Relaxed structures from a DFT study of interstitial H in amorphous In-Zn oxide (In:Zn = 1:1)

They can include metastable forms and reference structures, such as a clean host or a free molecule. Learned potentials proposed many of the starting structures, and made any amorphous part.

A periodic cell (HIn36O90Zn36, charge +1), relaxed in HSE06:
163
Lattice="12.7925 0 0 0 12.7925 0 0 0 12.7925" pbc="T T T"
Zn 9.086 9.716 0.099
O 2.912 3.979 0.285
O 8.465 5.939 0.425
In 12.557 0.889 0.644
O 1.792 1.337 0.642
Zn 4.799 3.366 0.693
O 11.334 6.39 0.668
In 6.605 6.848 0.677
O 8.635 2.678 0.843
O 11.913 3.076 0.836
In 0.111 8.049 0.762
O 7.367 8.893 0.862
In 5.749 12.641 0.902
O 1.38 6.477 1.145
O 3.814 12.008 1.101
O 10.572 0.673 1.224
O 7.713 0.056 1.325
O 1.43 10.217 1.296
Zn 12.502 4.971 1.387
In 3.414 9.888 1.913
O 9.47 10.174 1.929
Zn 9.687 6.147 1.986
Zn 7.399 1.91 2.204
In 10.336 2.671 2.2
Zn 2.315 3.544 2.182
In 2.507 0.217 2.351
O 5.865 3.153 2.395
O 12.221 8.72 2.529
In 9.511 12.168 2.488
O 0.475 12.618 2.458
O 5.992 6.768 2.64
O 0.775 4.496 2.892
In 7.599 9.441 2.895
O 10.139 4.594 3.019
Zn 2.16 6.404 2.989
O 8.956 7.61 3.014
O 3.16 8.11 3.045
Zn 10.447 8.866 3.038
O 5.433 9.906 2.958
In 0.272 10.538 3.026
O 5.775 0.282 3.232
O 2.938 2.009 3.236
O 3.49 4.852 3.34
O 8.853 1.324 3.401
In 5.586 5.01 3.529
O 2.972 11.43 3.77
O 11.246 11.655 3.792
O 11.566 2.114 3.945
In 4.859 1.998 4.001
Zn 12.438 0.421 4.128
O 8.326 11.257 4.055
Zn 4.91 11.435 4.137
In 4.918 8.156 4.173
Zn 0.047 3.557 4.384
Zn 7.243 12.744 4.548
Zn 10.056 4.884 4.907
O 7.069 8.585 4.856
O 0.84 9.735 4.918
Zn 9.842 1.765 4.965
Zn 8.841 7.652 4.985
O 10.273 9.123 5.003
O 5.651 3.614 5.098
O 1.656 6.336 5.163
O 4.88 6.335 5.272
In 3.118 4.827 5.413
In 10.026 11.167 5.427
O 0.927 0.075 5.647
O 4.143 0.908 5.627
O 1.628 3.321 5.647
Zn 2.328 1.487 5.774
O 9.101 3.348 5.825
O 3.729 9.319 5.777
In 2.272 11.13 5.779
O 5.937 11.376 5.806
O 11.767 4.31 5.897
Zn 11.995 9.147 5.879
O 9.597 6.34 6.038
O 7.268 1.055 6.136
In 1.928 8.147 6.106
O 10.312 0.432 6.299
Zn 0.156 5.746 6.348
In 7.049 9.782 6.538
In 7.099 3.179 6.582
O 12.466 7.552 6.907
O 11.617 10.857 6.943
Zn 12.228 0.119 7.045
O 8.611 11.019 7.013
In 5.404 0.159 7.121
In 5.367 6.289 7.285
In 10.557 3.232 7.374
O 3.771 4.722 7.41
Zn 0.879 3.104 7.512
O 1.747 9.822 7.517
In 8.586 0.29 7.629
O 7.028 5.004 7.629
O 3.207 7.367 7.743
O 6.002 8.402 7.743
O 3.701 11.695 7.688
O 2.358 1.796 7.818
In 10.57 6.969 7.761
O 5.735 2.243 7.988
In 3.887 9.451 7.955
O 12.122 2.024 8.067
O 0.8 4.984 8.205
O 9.51 8.656 8.166
Zn 10.161 10.503 8.312
O 8.861 2.389 8.447
Zn 0.214 10.479 8.437
In 3.888 2.925 8.548
O 10.38 4.943 8.52
O 0.567 12.407 8.7
O 6.783 12.634 8.823
In 2.558 5.805 8.962
In 2.602 0.059 9.07
In 8.352 4.807 9.274
O 9.642 12.297 9.342
O 5.216 6.256 9.512
Zn 12.212 5.213 9.631
O 11.599 10.214 9.724
H 4.443 6.681 9.921
In 6.416 8.06 9.864
O 4.455 9.326 9.931
O 4.253 1.187 10.003
Zn 9.5 1.497 10.046
In 6.297 1.643 10
O 11.338 6.904 9.951
Zn 9.175 8.553 10.027
In 12.628 0.994 10.053
O 3.442 4.158 10.162
O 8.19 6.73 10.153
O 7.605 9.648 10.384
O 6.875 3.688 10.464
O 1.683 1.686 10.599
In 7.752 11.689 10.551
Zn 11.947 8.572 10.654
Zn 5.218 4.762 10.883
O 2.738 6.676 10.885
O 2.613 11.808 11.012
O 7.919 1.025 11.125
O 11.049 1.722 11.084
Zn 10.941 11.48 11.059
O 0.184 4.388 11.174
O 9.641 4.41 11.205
Zn 4.247 10.855 11.173
Zn 1.873 3.459 11.34
Zn 3.675 8.184 11.47
In 9.991 6.444 11.733
Zn 11.333 3.511 11.807
O 5.676 7.667 11.81
O 10.117 8.537 11.751
O 0.577 8.982 11.812
O 12.577 12.277 11.818
O 5.992 11.467 11.879
In 3.181 0.858 11.97
O 9.301 11.494 12.024
Zn 1.161 10.832 12.179
In 7.871 4.054 12.373
Zn 2.376 5.763 12.513
Zn 6.023 9.576 12.516
O 5.005 1.587 12.719
O 5.885 4.849 12.723
O 4.009 9.533 12.742
Zn 8.995 0.693 12.753

A periodic cell (HIn36O90Zn36, charge -1), relaxed in r2SCAN:
163
Lattice="12.7925 0 0 0 12.7925 0 0 0 12.7925" pbc="T T T"
Zn 9.076 9.684 0.109
O 2.895 4.011 0.245
O 8.444 5.914 0.463
In 12.534 0.872 0.598
O 1.734 1.384 0.592
O 11.323 6.383 0.67
In 6.568 6.819 0.71
O 8.706 2.648 0.826
O 11.911 3.087 0.833
Zn 4.779 3.255 0.821
In 0.17 8.089 0.776
O 7.351 8.88 0.846
In 5.741 12.675 0.912
O 3.749 12.129 1.066
O 10.572 0.647 1.219
O 1.358 6.46 1.217
O 7.733 0.044 1.327
O 1.401 10.101 1.251
Zn 12.505 4.975 1.402
In 3.412 9.964 1.907
O 9.482 10.139 1.935
Zn 9.698 6.139 1.988
Zn 2.349 3.635 2.147
Zn 7.495 1.895 2.224
In 10.378 2.662 2.224
In 2.491 0.423 2.414
O 3.667 2.212 2.352
O 6.158 3.278 2.438
O 0.464 12.545 2.358
In 9.538 12.143 2.501
O 12.214 8.682 2.57
O 5.988 6.852 2.686
O 0.783 4.421 2.89
In 7.573 9.435 2.886
O 10.187 4.604 3.032
Zn 2.175 6.449 3.034
O 8.93 7.582 3.026
Zn 10.436 8.813 3.047
O 5.424 9.967 2.965
In 0.279 10.522 3.017
O 3.142 8.162 3.054
O 5.822 0.274 3.228
O 8.911 1.286 3.433
O 3.522 4.904 3.365
In 5.647 5.059 3.568
O 2.946 11.459 3.719
O 11.268 11.678 3.819
H 1.79 1.45 3.905
In 4.967 2.056 3.952
O 11.602 2.093 3.972
Zn 12.562 0.424 4.086
O 8.331 11.238 4.067
In 4.893 8.203 4.202
Zn 4.872 11.493 4.151
Zn 0.088 3.533 4.422
Zn 7.248 12.716 4.572
Zn 10.085 4.891 4.914
O 7.058 8.603 4.862
O 0.815 9.72 4.925
Zn 9.901 1.742 4.993
Zn 8.803 7.647 5.005
O 10.244 9.108 5.008
O 1.646 6.341 5.128
O 5.634 3.648 5.155
O 4.922 6.368 5.308
In 10.034 11.171 5.442
O 4.129 0.947 5.524
In 3.161 4.865 5.45
O 0.87 -0.001 5.73
Zn 2.265 1.477 5.693
O 1.651 3.377 5.687
O 9.129 3.334 5.807
O 3.708 9.371 5.756
In 2.264 11.136 5.778
O 5.924 11.419 5.806
O 11.791 4.33 5.91
Zn 11.967 9.116 5.88
O 9.592 6.338 6.035
O 7.256 1.053 6.142
In 1.888 8.154 6.107
O 10.306 0.43 6.365
Zn 0.227 5.72 6.429
In 7.119 3.157 6.615
In 7.022 9.802 6.556
O 12.448 7.538 6.92
O 11.578 10.804 6.961
O 8.601 11.023 7.035
Zn 12.199 0.098 7.072
In 5.356 0.215 7.13
In 5.44 6.236 7.327
In 10.581 3.237 7.378
O 3.817 4.708 7.422
O 1.721 9.845 7.533
Zn 0.942 3.14 7.575
O 7.139 4.99 7.602
In 8.55 0.29 7.674
O 3.157 7.41 7.675
O 5.963 8.439 7.739
O 3.677 11.713 7.656
O 2.375 1.763 7.758
In 10.549 6.944 7.791
O 5.731 2.227 8.045
In 3.872 9.444 7.956
O 12.158 2.052 8.089
O 0.937 5.025 8.249
O 9.425 8.62 8.189
Zn 10.117 10.455 8.323
O 8.864 2.402 8.455
O 10.39 4.929 8.544
Zn 0.184 10.444 8.451
In 3.864 2.93 8.58
O 0.498 12.383 8.72
O 6.747 12.627 8.859
In 2.539 0.04 9.061
In 2.807 5.918 9.082
In 8.353 4.744 9.319
O 5.092 6.231 9.427
O 9.627 12.278 9.373
Zn 12.348 5.265 9.637
O 11.55 10.189 9.708
In 6.237 7.939 9.873
O 4.177 1.127 9.987
O 11.332 6.871 9.962
Zn 9.006 8.518 10.037
O 4.373 9.318 9.962
In 12.584 1.022 10.056
Zn 9.457 1.52 10.069
In 6.188 1.628 10.186
O 3.439 4.143 10.222
O 8.132 6.679 10.199
O 6.831 3.683 10.505
O 7.426 9.577 10.478
O 1.662 1.686 10.566
In 7.707 11.652 10.558
Zn 11.866 8.554 10.657
Zn 5.214 4.916 10.892
O 2.454 6.773 10.975
Zn 10.9 11.477 11.026
O 2.559 11.783 11.02
O 10.995 1.701 11.134
O 7.917 1.002 11.15
O 0.145 4.328 11.179
O 9.587 4.366 11.225
Zn 4.2 10.841 11.2
Zn 1.867 3.453 11.362
Zn 3.636 8.123 11.493
In 9.96 6.409 11.733
O 10.039 8.514 11.714
Zn 11.287 3.516 11.818
O 0.488 9.018 11.785
O 12.539 12.253 11.778
O 5.587 7.587 11.857
O 5.95 11.491 11.888
In 3.176 0.842 11.993
O 9.272 11.447 12.022
Zn 1.128 10.828 12.151
In 7.798 4.021 12.432
Zn 6.052 9.552 12.426
O 5.137 1.606 12.53
Zn 2.335 5.755 12.538
Zn 9.017 0.681 12.748
O 4.023 9.531 12.746
O 5.818 4.822 12.78

A periodic cell (HIn36O90Zn36, charge -1), relaxed in HSE06:
163
Lattice="12.7925 0 0 0 12.7925 0 0 0 12.7925" pbc="T T T"
Zn 9.056 9.69 0.105
O 2.894 4.011 0.252
O 8.44 5.917 0.459
In 12.528 0.858 0.616
O 1.732 1.332 0.593
O 11.321 6.381 0.679
In 6.567 6.811 0.702
O 8.69 2.65 0.818
O 11.895 3.064 0.835
Zn 4.772 3.256 0.821
In 0.164 8.086 0.789
O 7.337 8.871 0.854
In 5.727 12.666 0.91
O 3.764 12.083 1.128
O 10.559 0.639 1.21
O 1.357 6.479 1.229
O 7.706 0.045 1.338
O 1.413 10.097 1.27
Zn 12.483 4.961 1.417
In 3.42 9.955 1.899
O 9.447 10.166 1.929
Zn 9.684 6.135 1.997
Zn 7.48 1.904 2.218
In 10.363 2.654 2.218
Zn 2.344 3.634 2.16
In 2.485 0.405 2.42
O 3.629 2.196 2.4
O 6.124 3.279 2.425
O 0.463 12.525 2.357
O 12.193 8.714 2.547
In 9.533 12.156 2.51
O 5.983 6.821 2.671
O 0.776 4.426 2.894
In 7.57 9.44 2.883
O 10.176 4.59 3.029
Zn 2.187 6.461 3.035
O 8.935 7.602 3.017
Zn 10.422 8.86 3.042
O 5.428 9.953 2.97
In 0.283 10.519 3.019
O 3.168 8.167 3.05
O 5.819 0.29 3.244
O 8.914 1.305 3.416
O 3.52 4.907 3.392
In 5.637 5.05 3.569
O 2.939 11.472 3.754
O 11.264 11.678 3.816
H 1.721 1.452 3.893
In 4.961 2.062 3.956
O 11.596 2.09 3.961
Zn 12.574 0.427 4.082
O 8.339 11.247 4.069
Zn 4.87 11.492 4.131
In 4.904 8.195 4.197
Zn 0.088 3.523 4.426
Zn 7.239 12.711 4.575
Zn 10.094 4.873 4.924
O 7.061 8.612 4.856
O 0.817 9.709 4.918
Zn 9.906 1.733 4.989
Zn 8.82 7.66 4.99
O 10.252 9.122 5.004
O 5.698 3.639 5.129
O 1.649 6.36 5.143
O 4.932 6.373 5.31
In 10.039 11.171 5.44
O 4.135 0.993 5.545
In 3.144 4.888 5.459
Zn 2.263 1.479 5.705
O 1.659 3.387 5.695
O 0.877 12.784 5.743
O 9.148 3.319 5.826
O 3.707 9.364 5.761
In 2.252 11.127 5.778
O 5.914 11.422 5.801
O 11.8 4.322 5.933
Zn 11.97 9.114 5.884
O 9.602 6.345 6.018
O 7.264 1.045 6.148
In 1.895 8.164 6.114
O 10.303 0.41 6.354
Zn 0.227 5.727 6.44
In 7.004 9.812 6.537
In 7.141 3.147 6.604
O 12.432 7.533 6.931
O 11.58 10.804 6.961
O 8.595 11.002 7.019
Zn 12.202 0.103 7.077
In 5.357 0.215 7.113
In 5.467 6.228 7.314
In 10.576 3.244 7.405
O 3.836 4.718 7.405
O 1.725 9.854 7.522
Zn 0.934 3.149 7.576
O 7.139 4.972 7.598
In 8.555 0.268 7.659
O 3.137 7.424 7.685
O 5.966 8.446 7.726
O 3.687 11.723 7.667
O 2.378 1.783 7.781
In 10.542 6.928 7.784
In 3.869 9.444 7.947
O 5.732 2.231 8.021
O 12.154 2.056 8.091
O 9.458 8.604 8.212
O 0.957 5.036 8.266
Zn 10.124 10.442 8.317
O 8.873 2.355 8.441
Zn 0.188 10.47 8.448
O 10.334 4.941 8.532
In 3.878 2.941 8.559
O 0.525 12.4 8.73
O 6.747 12.624 8.84
In 2.566 0.059 9.064
In 2.839 5.924 9.074
In 8.342 4.772 9.32
O 5.108 6.24 9.402
O 9.602 12.253 9.363
Zn 12.434 5.33 9.688
O 11.56 10.197 9.713
In 6.228 7.953 9.862
O 4.371 9.32 9.945
O 4.203 1.155 9.988
O 11.334 6.862 9.982
Zn 8.992 8.496 10.044
In 12.612 1.023 10.061
Zn 9.457 1.48 10.061
In 6.221 1.632 10.106
O 3.462 4.147 10.196
O 8.106 6.681 10.199
O 6.856 3.674 10.489
O 7.419 9.58 10.456
O 1.677 1.689 10.574
In 7.689 11.647 10.551
Zn 11.846 8.566 10.667
Zn 5.238 4.915 10.87
O 2.473 6.749 10.97
Zn 10.891 11.483 11.023
O 2.574 11.804 11.026
O 7.897 0.989 11.133
O 11.013 1.711 11.087
O 0.173 4.351 11.22
O 9.597 4.386 11.236
Zn 4.196 10.832 11.203
Zn 1.896 3.46 11.345
Zn 3.649 8.115 11.471
O 10.025 8.502 11.722
Zn 11.299 3.507 11.808
In 9.971 6.408 11.751
O 5.596 7.581 11.847
O 0.463 9.018 11.813
O 12.531 12.262 11.785
O 5.949 11.477 11.894
In 3.174 0.851 11.989
O 9.252 11.446 12.006
Zn 1.118 10.831 12.169
In 7.812 4.029 12.421
Zn 6.042 9.539 12.431
Zn 2.306 5.755 12.549
O 5.088 1.581 12.582
O 4.017 9.516 12.74
Zn 8.978 0.667 12.755
O 5.84 4.817 12.756

A periodic cell (HIn36O90Zn36, charge -1), relaxed in r2SCAN:
163
Lattice="12.7925 0 0 0 12.7925 0 0 0 12.7925" pbc="T T T"
O 4.059 9.433 -0.001
Zn 8.915 0.677 0.066
Zn 9.085 9.699 0.144
O 2.904 4.024 0.365
O 8.47 5.93 0.473
In 12.59 0.934 0.628
Zn 4.78 3.392 0.604
O 3.605 12.105 0.568
O 1.813 1.502 0.651
O 11.309 6.432 0.692
In 6.603 6.847 0.727
In 0.126 8.125 0.787
In 5.646 12.699 0.783
O 8.598 2.675 0.935
O 11.932 3.127 0.862
O 7.354 8.904 0.869
O 10.589 0.663 1.167
O 1.323 6.502 1.21
O 1.412 10.091 1.24
Zn 12.507 5.031 1.4
O 7.603 0.071 1.453
In 3.371 9.713 1.93
Zn 9.706 6.18 2.013
O 9.454 10.2 1.97
In 10.381 2.703 2.223
Zn 2.276 3.475 2.21
In 2.653 0.199 2.261
O 5.791 3.146 2.327
Zn 7.422 1.897 2.351
O 0.555 12.609 2.386
In 9.569 12.202 2.526
O 12.219 8.759 2.586
O 5.996 6.766 2.695
O 4.88 0.128 2.77
O 0.774 4.534 2.918
In 7.568 9.488 2.902
O 8.945 7.64 3.028
O 5.382 9.876 2.973
O 10.169 4.637 3.058
Zn 2.079 6.309 3.062
O 3.124 7.999 3.126
Zn 10.446 8.887 3.072
In 0.38 10.556 3.056
O 9.09 1.376 3.37
O 2.77 1.978 3.395
O 3.463 4.808 3.375
In 5.554 4.965 3.517
O 2.811 11.239 3.615
O 11.303 11.691 3.821
H 6.719 1.317 3.927
In 4.833 1.92 3.93
O 11.68 2.143 3.983
Zn 12.549 0.451 4.062
O 8.329 11.335 4.093
Zn 4.81 11.437 4.096
In 4.916 8.13 4.229
Zn 0.086 3.62 4.444
Zn 7.216 12.743 4.697
Zn 10.062 4.903 4.945
O 7.067 8.623 4.861
Zn 9.959 1.773 5.004
Zn 8.814 7.663 5
O 10.233 9.147 5.035
O 0.816 9.702 4.973
O 5.57 3.568 5.117
O 1.65 6.296 5.207
O 4.924 6.305 5.311
In 3.165 4.805 5.469
In 10.05 11.212 5.461
O 0.968 0.056 5.623
O 4.141 0.767 5.57
Zn 2.352 1.522 5.648
O 1.623 3.347 5.711
O 5.949 11.446 5.715
O 9.126 3.327 5.838
O 3.735 9.356 5.761
In 2.304 11.121 5.774
O 11.777 4.368 5.941
Zn 11.961 9.118 5.907
O 9.565 6.357 6.058
In 1.913 8.144 6.105
O 7.321 1.032 6.312
O 10.354 0.454 6.372
Zn 0.23 5.728 6.498
In 7.04 9.836 6.544
In 7.075 3.143 6.582
Zn 12.267 0.127 7.009
O 12.444 7.549 6.962
O 11.603 10.831 6.965
O 8.613 11.058 7.066
In 5.406 0.191 7.183
In 5.45 6.218 7.32
In 10.599 3.25 7.404
O 3.815 4.684 7.452
O 1.744 9.854 7.546
Zn 0.958 3.12 7.591
O 7.136 4.963 7.593
O 3.756 11.642 7.647
O 3.172 7.403 7.688
O 5.986 8.46 7.723
In 8.634 0.329 7.768
O 2.392 1.742 7.758
In 10.546 6.946 7.808
In 3.884 9.424 7.994
O 12.178 2.048 8.076
O 5.723 2.233 8.071
O 9.469 8.65 8.21
O 0.953 5.004 8.302
Zn 10.15 10.483 8.343
O 8.928 2.435 8.546
Zn 0.2 10.447 8.461
In 3.851 2.904 8.623
O 10.414 4.948 8.565
O 0.516 12.395 8.654
O 6.78 12.644 8.916
In 2.569 12.762 8.976
In 2.833 5.9 9.092
In 8.38 4.72 9.3
O 5.117 6.256 9.408
O 9.67 12.304 9.443
Zn 12.416 5.325 9.703
O 11.572 10.246 9.743
In 6.284 7.96 9.844
O 4.168 1.069 9.947
In 12.608 0.994 10.026
O 11.345 6.889 9.993
O 4.405 9.317 10.001
Zn 9.042 8.53 10.05
In 6.176 1.631 10.216
Zn 9.477 1.582 10.193
O 8.175 6.673 10.171
O 3.492 4.132 10.275
O 6.87 3.681 10.506
O 7.467 9.585 10.483
O 1.64 1.754 10.576
In 7.728 11.66 10.58
Zn 11.863 8.589 10.658
Zn 5.291 4.951 10.84
O 2.482 11.721 10.864
O 2.496 6.739 10.985
O 11.091 1.776 11.123
Zn 10.906 11.524 11.09
O 7.916 1.025 11.214
O 9.636 4.365 11.255
O 0.234 4.476 11.307
Zn 4.11 10.83 11.32
Zn 1.901 3.478 11.416
Zn 3.712 8.067 11.471
In 9.969 6.425 11.741
O 10.048 8.538 11.741
Zn 11.373 3.567 11.822
O 5.669 7.589 11.831
O 0.489 9.019 11.787
O 12.572 12.296 11.808
In 3.105 0.832 11.89
O 5.955 11.468 11.854
Zn 1.137 10.825 12.121
O 9.261 11.472 12.075
O 5.086 1.683 12.447
In 7.843 4.034 12.428
Zn 6.09 9.547 12.385
Zn 2.278 5.757 12.562
O 5.88 4.892 12.727

A periodic cell (HIn36O90Zn36, charge -1), relaxed in HSE06:
163
Lattice="12.7925 0 0 0 12.7925 0 0 0 12.7925" pbc="T T T"
Zn 8.89 0.663 0.07
Zn 9.059 9.696 0.131
O 2.905 4.025 0.37
O 8.463 5.931 0.474
In 12.584 0.915 0.639
O 1.802 1.449 0.62
Zn 4.783 3.39 0.597
O 3.609 12.079 0.606
O 11.3 6.432 0.707
In 6.595 6.827 0.711
In 0.106 8.123 0.806
In 5.638 12.692 0.791
O 8.6 2.677 0.929
O 11.926 3.106 0.876
O 7.335 8.883 0.865
O 10.584 0.648 1.164
O 1.302 6.516 1.218
O 1.41 10.098 1.252
O 7.586 0.076 1.455
Zn 12.469 5.025 1.456
In 3.363 9.726 1.914
Zn 9.687 6.175 2.024
O 9.414 10.219 1.958
In 10.374 2.693 2.222
Zn 2.288 3.507 2.226
In 2.655 0.208 2.265
Zn 7.418 1.907 2.342
O 5.779 3.158 2.331
O 0.561 12.608 2.397
In 9.562 12.208 2.533
O 12.195 8.797 2.57
O 5.989 6.742 2.675
O 4.888 0.135 2.78
O 0.774 4.542 2.942
In 7.561 9.482 2.886
Zn 2.091 6.326 3.045
O 8.944 7.66 3.014
O 5.38 9.866 2.953
O 10.188 4.629 3.057
O 3.135 8.017 3.11
Zn 10.427 8.931 3.067
In 0.378 10.562 3.053
O 9.097 1.377 3.365
O 2.791 1.987 3.371
O 3.463 4.828 3.401
In 5.549 4.962 3.517
O 2.812 11.254 3.625
O 11.296 11.688 3.814
H 6.721 1.341 3.937
In 4.84 1.928 3.929
O 11.682 2.145 3.986
Zn 12.544 0.448 4.064
O 8.335 11.337 4.094
Zn 4.807 11.425 4.075
In 4.918 8.127 4.201
Zn 0.082 3.622 4.468
Zn 7.221 12.747 4.694
O 7.059 8.637 4.845
Zn 9.966 1.769 5.007
Zn 10.074 4.887 4.96
Zn 8.821 7.684 4.981
O 10.241 9.162 5.03
O 0.817 9.695 4.96
O 5.619 3.574 5.095
O 1.648 6.317 5.227
O 4.922 6.325 5.303
In 3.149 4.834 5.473
In 10.051 11.209 5.46
O 0.976 0.056 5.629
O 4.161 0.834 5.596
Zn 2.357 1.529 5.682
O 1.634 3.361 5.726
O 3.733 9.366 5.749
O 5.935 11.457 5.703
In 2.284 11.113 5.762
O 9.141 3.315 5.853
Zn 11.964 9.109 5.91
O 11.787 4.368 5.988
O 9.579 6.376 6.024
In 1.934 8.157 6.097
O 7.325 1.022 6.32
O 10.352 0.427 6.359
Zn 0.238 5.743 6.529
In 7.016 9.852 6.515
In 7.089 3.131 6.565
Zn 12.265 0.134 7.015
O 12.424 7.546 6.983
O 11.606 10.827 6.961
O 8.607 11.032 7.053
In 5.412 0.194 7.175
In 5.464 6.232 7.294
In 10.581 3.266 7.448
O 3.835 4.69 7.43
O 1.75 9.856 7.524
Zn 0.947 3.136 7.601
O 7.107 4.952 7.567
O 3.183 7.416 7.676
O 5.986 8.482 7.712
O 3.757 11.656 7.651
In 8.64 0.306 7.76
O 2.396 1.766 7.783
In 10.538 6.918 7.799
In 3.882 9.434 7.974
O 12.171 2.059 8.079
O 5.737 2.232 8.065
O 9.511 8.621 8.246
O 0.99 5.022 8.342
Zn 10.158 10.462 8.336
Zn 0.205 10.466 8.449
O 8.94 2.368 8.529
O 10.253 4.973 8.523
In 3.878 2.91 8.601
O 0.539 12.411 8.656
O 6.778 12.631 8.907
In 2.589 12.784 8.983
In 2.898 5.904 9.071
In 8.317 4.765 9.289
O 5.136 6.256 9.381
O 9.652 12.273 9.438
O 11.588 10.245 9.74
In 6.244 7.98 9.845
O 4.193 1.074 9.949
Zn 12.669 5.483 9.858
In 12.632 0.993 10.027
O 11.379 6.848 10.029
O 4.38 9.295 9.98
Zn 8.999 8.497 10.058
In 6.2 1.623 10.176
Zn 9.488 1.562 10.19
O 8.119 6.673 10.195
O 3.531 4.124 10.25
O 6.899 3.669 10.496
O 7.441 9.583 10.47
O 1.667 1.723 10.571
In 7.709 11.65 10.578
Zn 11.827 8.595 10.664
Zn 5.313 4.946 10.83
O 2.461 6.715 10.945
O 2.493 11.72 10.865
O 11.123 1.818 11.075
Zn 10.89 11.523 11.072
O 7.911 1.011 11.199
O 9.671 4.381 11.283
Zn 4.112 10.802 11.299
Zn 1.989 3.407 11.436
O 0.355 4.516 11.433
Zn 3.681 8.036 11.468
O 10.027 8.516 11.738
Zn 11.419 3.584 11.83
In 9.977 6.417 11.757
O 5.639 7.568 11.829
O 0.449 9.014 11.816
O 12.554 12.303 11.804
In 3.122 0.785 11.899
O 5.945 11.451 11.868
Zn 1.115 10.821 12.124
O 9.241 11.462 12.059
In 7.876 4.038 12.418
Zn 6.056 9.527 12.404
O 5.059 1.656 12.472
Zn 2.09 5.705 12.503
O 5.913 4.868 12.709
O 4.028 9.415 12.779

A periodic cell (HIn36O90Zn36, charge -1), relaxed in r2SCAN:
163
Lattice="12.7925 0 0 0 12.7925 0 0 0 12.7925" pbc="T T T"
Zn 8.989 0.681 0.006
Zn 9.088 9.697 0.061
O 2.939 3.962 0.332
O 8.49 5.93 0.402
In 12.53 0.95 0.517
O 1.786 1.395 0.606
O 11.354 6.435 0.581
Zn 4.817 3.35 0.695
In 6.617 6.812 0.679
In 0.134 8.083 0.734
O 11.931 3.098 0.839
O 7.361 8.907 0.818
O 8.618 2.728 0.941
O 3.763 12.118 0.942
In 5.746 12.63 0.936
O 10.569 0.68 1.184
O 1.419 6.556 1.196
O 1.419 10.133 1.221
O 7.71 0.045 1.387
Zn 12.384 5 1.533
Zn 9.743 6.24 1.892
In 3.394 9.849 1.923
O 9.522 10.207 1.87
In 10.366 2.699 2.206
Zn 2.382 3.51 2.203
In 2.445 0.206 2.289
Zn 7.408 1.894 2.28
O 0.403 12.607 2.344
O 5.779 2.927 2.44
In 9.555 12.197 2.506
O 5.957 6.646 2.595
O 12.255 8.703 2.554
In 7.633 9.521 2.836
O 0.829 4.488 2.893
O 10.502 4.75 2.882
O 8.981 7.673 2.916
O 5.42 9.858 2.925
Zn 2.186 6.269 2.967
Zn 10.485 8.929 3.02
In 0.319 10.543 3
O 3.56 4.856 3.234
O 5.663 0.055 3.302
O 2.824 1.926 3.33
O 3.106 8.104 3.317
O 8.952 1.378 3.372
In 5.694 4.796 3.608
O 2.82 11.297 3.557
O 11.267 11.661 3.802
Zn 12.428 0.473 4.031
O 11.615 2.193 3.956
In 5.151 7.999 3.998
O 8.368 11.245 4.036
In 4.763 1.741 4.111
Zn 4.768 11.191 4.338
Zn 0.156 3.585 4.439
Zn 7.134 12.545 4.67
Zn 10.519 4.945 4.782
O 7.14 8.6 4.82
Zn 8.897 7.684 4.871
O 0.872 9.685 4.904
Zn 9.861 1.745 4.983
O 10.318 9.103 5.005
O 1.701 6.247 5.142
O 4.968 3.424 5.23
O 4.832 6.372 5.275
In 3.22 4.686 5.381
In 7.732 4.728 5.549
In 2.369 8.161 5.472
In 10.054 11.172 5.453
O 0.834 0.12 5.579
O 3.862 0.305 5.641
O 1.645 3.278 5.69
O 9.4 3.448 5.701
O 3.809 9.672 5.711
In 2.204 11.248 5.709
Zn 2.307 1.475 5.789
O 9.437 6.205 5.867
Zn 12.085 9.109 5.927
O 6.019 11.247 5.869
O 11.967 4.46 6.002
O 7.159 0.964 6.139
O 10.329 0.456 6.326
Zn 0.374 5.916 6.559
In 7.179 9.685 6.635
O 11.62 10.839 6.921
Zn 12.216 0.16 7.024
O 12.242 7.539 7.001
O 8.637 11.097 7.059
In 5.445 0.061 7.184
H 6.031 2.717 7.321
In 5.296 6.33 7.297
In 10.63 3.324 7.405
O 3.712 4.76 7.469
O 7.018 5.09 7.471
O 3.171 7.517 7.516
O 1.82 10.187 7.529
In 8.558 0.456 7.649
Zn 0.943 3.218 7.563
In 10.406 6.935 7.733
O 5.956 8.435 7.742
O 2.373 1.773 7.814
O 5.596 2.19 8.01
In 3.837 9.522 7.951
O 12.188 2.111 8.071
O 9.292 8.652 8.079
O 4.082 11.655 8.224
O 0.97 5.078 8.341
Zn 10.121 10.503 8.289
O 10.134 5.021 8.433
Zn 0.207 10.5 8.425
O 8.985 2.439 8.511
In 3.794 3 8.653
O 0.523 12.451 8.66
In 2.839 6.033 9.044
O 6.836 12.774 8.952
In 2.587 0.019 9.073
In 8.21 4.685 9.172
O 5.05 6.246 9.418
O 9.679 12.362 9.377
O 11.539 10.216 9.643
Zn 12.678 5.537 9.867
In 6.194 7.951 9.862
In 12.603 1.045 9.998
O 4.178 1.251 10.04
O 11.346 6.863 9.951
Zn 8.929 8.522 9.956
O 4.312 9.203 9.984
Zn 9.537 1.576 10.132
O 8.102 6.65 10.138
In 6.188 1.621 10.305
O 3.447 4.207 10.298
O 7.388 9.611 10.43
O 6.808 3.682 10.45
In 7.739 11.687 10.546
O 1.662 1.68 10.6
Zn 11.811 8.596 10.62
Zn 5.221 4.963 10.894
O 2.361 6.773 10.953
Zn 10.897 11.535 10.969
O 2.572 11.768 11.02
Zn 4.211 10.789 11.118
O 7.98 1.097 11.223
O 11.124 1.806 11.157
O 9.667 4.342 11.204
Zn 1.974 3.381 11.412
O 0.353 4.51 11.4
Zn 3.603 8.059 11.532
In 9.937 6.41 11.621
O 9.981 8.527 11.616
O 12.543 12.274 11.748
Zn 11.412 3.63 11.815
O 0.424 9.057 11.764
O 5.587 7.556 11.853
O 5.946 11.499 11.864
In 3.211 0.8 11.99
O 9.275 11.468 12.002
Zn 1.123 10.838 12.119
In 7.886 4.016 12.35
Zn 6.034 9.548 12.408
Zn 2.098 5.648 12.477
O 5.149 1.602 12.583
O 5.919 4.81 12.741
O 4.025 9.48 12.771
